Relaxed surfaces of Ba5Ga2 (Ibam)

Miller indices refer to the conventional cell with roughly a = 17.5 Å, b = 8.4 Å, c = 7.9 Å. A slab's termination, or an adsorbate's site, needn't be the most stable one. Unless it was free, the lattice is the bulk crystal's, which may come from another functional.

A (211) slab (30 Ba and 12 Ga atoms), relaxed in r2SCAN+rVV10 with the first 16 atoms held:
42
Lattice="10.3113 0 0 0.2935 11.5048 0 0 0 29.8972" pbc="T T F"
Ba 10.337 2.151 12.454
Ba 3.332 3.783 12.671
Ba 9.763 6.628 13.479
Ba 5.876 7.243 13.577
Ba 1.06 10.112 13.756
Ba 6.261 1.477 13.934
Ga 2.553 1.45 14.895
Ga 2.688 7.182 14.911
Ga 7.916 4.323 14.986
Ga 8.052 10.055 15.002
Ba 4.344 10.028 15.963
Ba 9.545 1.393 16.141
Ba 4.729 4.262 16.32
Ba 0.842 4.876 16.418
Ba 7.273 7.722 17.226
Ba 0.268 9.354 17.443
Ba 5.119 9.833 8.37
Ba 8.559 1.335 8.6
Ba 4.642 4.712 8.671
Ba 9.539 7.308 8.915
Ba 2.251 1.57 8.994
Ga 5.633 1.55 10.195
Ga 0.904 4.429 10.246
Ga 6.201 7.321 10.262
Ga 1 10.317 10.264
Ba 2.672 7.352 11.057
Ba 7.555 4.376 11.236
Ba 8.061 10.072 11.495
Ba 4.073 10.942 11.955
Ba 6.532 0.563 17.942
Ba 2.544 1.433 18.402
Ba 3.05 7.129 18.662
Ba 7.933 4.153 18.84
Ga 9.605 1.188 19.633
Ga 4.404 4.184 19.635
Ga 9.701 7.076 19.651
Ga 4.972 9.955 19.703
Ba 8.354 9.934 20.903
Ba 1.066 4.197 20.982
Ba 5.963 6.792 21.226
Ba 2.046 10.17 21.297
Ba 5.486 1.672 21.527

A (100) slab (20 Ba and 8 Ga atoms), relaxed in r2SCAN+rVV10:
28
Lattice="7.9496 0 0 0 8.3216 0 0 0 32.2725" pbc="T T F"
Ba 1.987 0 7.822
Ba 5.962 0 7.822
Ba 3.975 3.229 9.714
Ba 0 5.093 9.714
Ga 0 1.817 9.856
Ga 3.975 6.505 9.856
Ba 1.987 0 11.869
Ba 5.962 0 11.869
Ba 0 3.097 13.116
Ba 3.975 5.224 13.116
Ga 3.975 2.043 13.949
Ga 0 6.279 13.949
Ba 1.987 0 15.837
Ba 5.962 0 15.837
Ba 1.987 4.161 16.435
Ba 5.962 4.161 16.435
Ga 0 2.118 18.323
Ga 3.975 6.204 18.323
Ba 3.975 1.064 19.157
Ba 0 7.258 19.157
Ba 1.987 4.161 20.403
Ba 5.962 4.161 20.403
Ga 3.975 2.344 22.417
Ga 0 5.978 22.417
Ba 0 0.932 22.559
Ba 3.975 7.39 22.559
Ba 1.987 4.161 24.45
Ba 5.962 4.161 24.45

A (201) slab (40 Ba and 16 Ga atoms), relaxed in r2SCAN+rVV10 with the first 28 atoms held:
56
Lattice="8.3216 0 0 0 23.3588 0 0 0 25.5217" pbc="T T F"
Ba 5.347 9.153 10.812
Ba 7.135 20.832 10.812
Ba 4.161 0.689 11.087
Ba 0 12.369 11.087
Ga 2.094 9.624 11.25
Ga 2.066 21.303 11.25
Ba 0 6.764 11.305
Ba 4.161 18.443 11.305
Ga 2.094 3.903 11.36
Ga 2.066 15.583 11.36
Ba 0 1.158 11.523
Ba 4.161 12.838 11.523
Ba 5.347 4.374 11.798
Ba 7.135 16.054 11.798
Ba 2.974 6.448 13.724
Ba 1.187 18.127 13.724
Ba 0 9.663 13.999
Ba 4.161 21.343 13.999
Ba 0 4.058 14.217
Ga 6.227 6.919 14.162
Ba 4.161 15.738 14.217
Ga 6.255 18.598 14.162
Ga 6.227 1.198 14.272
Ga 6.255 12.877 14.272
Ba 4.161 10.132 14.435
Ba 0 21.812 14.435
Ba 2.974 1.669 14.71
Ba 1.187 13.348 14.71
Ba 7.157 9.231 7.444
Ba 5.326 20.911 7.444
Ba 4.542 3.174 7.773
Ba 7.94 14.853 7.773
Ba 2.872 11.125 8.06
Ba 1.289 22.805 8.06
Ba 0.024 3.693 8.491
Ba 4.136 15.372 8.491
Ga 6.531 0.651 8.703
Ga 5.952 12.33 8.703
Ga 6.119 6.322 8.811
Ga 6.363 18.001 8.811
Ba 2.866 6.844 8.988
Ba 1.295 18.523 8.988
Ba 5.456 3.978 16.533
Ba 7.027 15.658 16.533
Ga 2.202 4.5 16.711
Ga 1.959 16.18 16.711
Ga 1.791 10.171 16.819
Ga 2.37 21.851 16.819
Ba 8.297 7.129 17.031
Ba 4.185 18.809 17.031
Ba 7.033 11.376 17.462
Ba 5.449 23.055 17.462
Ba 3.779 7.648 17.749
Ba 0.382 19.327 17.749
Ba 1.165 1.591 18.078
Ba 2.996 13.27 18.078

A (301) slab (30 Ba and 12 Ga atoms), relaxed in r2SCAN+rVV10 with the first 14 atoms held:
42
Lattice="8.3216 0 0 -4.1608 14.6766 0 0 0 29.1836" pbc="T T F"
Ba 4.161 4.295 12.535
Ga 6.255 7.018 12.92
Ba 1.187 7.393 13.442
Ba 4.161 9.832 13.433
Ba 1.187 12.272 13.424
Ga -2.066 12.647 13.947
Ba 0 0.693 14.332
Ba 4.161 1.066 14.852
Ga 2.066 3.789 15.237
Ba -1.187 9.043 15.741
Ba 7.135 4.163 15.759
Ba 4.161 6.603 15.75
Ga 2.066 9.418 16.264
Ba 4.161 12.14 16.649
Ba 4.826 10.907 7.774
Ba 4.302 2.523 8.466
Ba 0.935 12.722 8.485
Ga -2.111 13.782 8.632
Ba 0.113 1.787 8.728
Ba 0.492 7.265 9.01
Ga 2.186 4.531 9.803
Ba 4.323 7.263 10.099
Ga 2.291 10.128 10.501
Ba 4.054 13.093 11.096
Ba -1.07 10.252 11.175
Ba 3.015 0.492 11.408
Ga 6.27 1.222 11.525
Ba -0.2 4.042 11.953
Ba 0.2 12.394 17.23
Ga 6.213 0.537 17.658
Ba 1.146 1.267 17.775
Ba 1.07 6.183 18.009
Ba 4.267 3.342 18.088
Ga 6.031 6.307 18.682
Ba 3.999 9.173 19.085
Ga -2.186 11.904 19.381
Ba -0.492 9.171 20.174
Ba -0.113 14.648 20.456
Ga 2.111 2.654 20.552
Ba -0.935 3.713 20.699
Ba 4.019 13.913 20.717
Ba 3.495 5.528 21.409
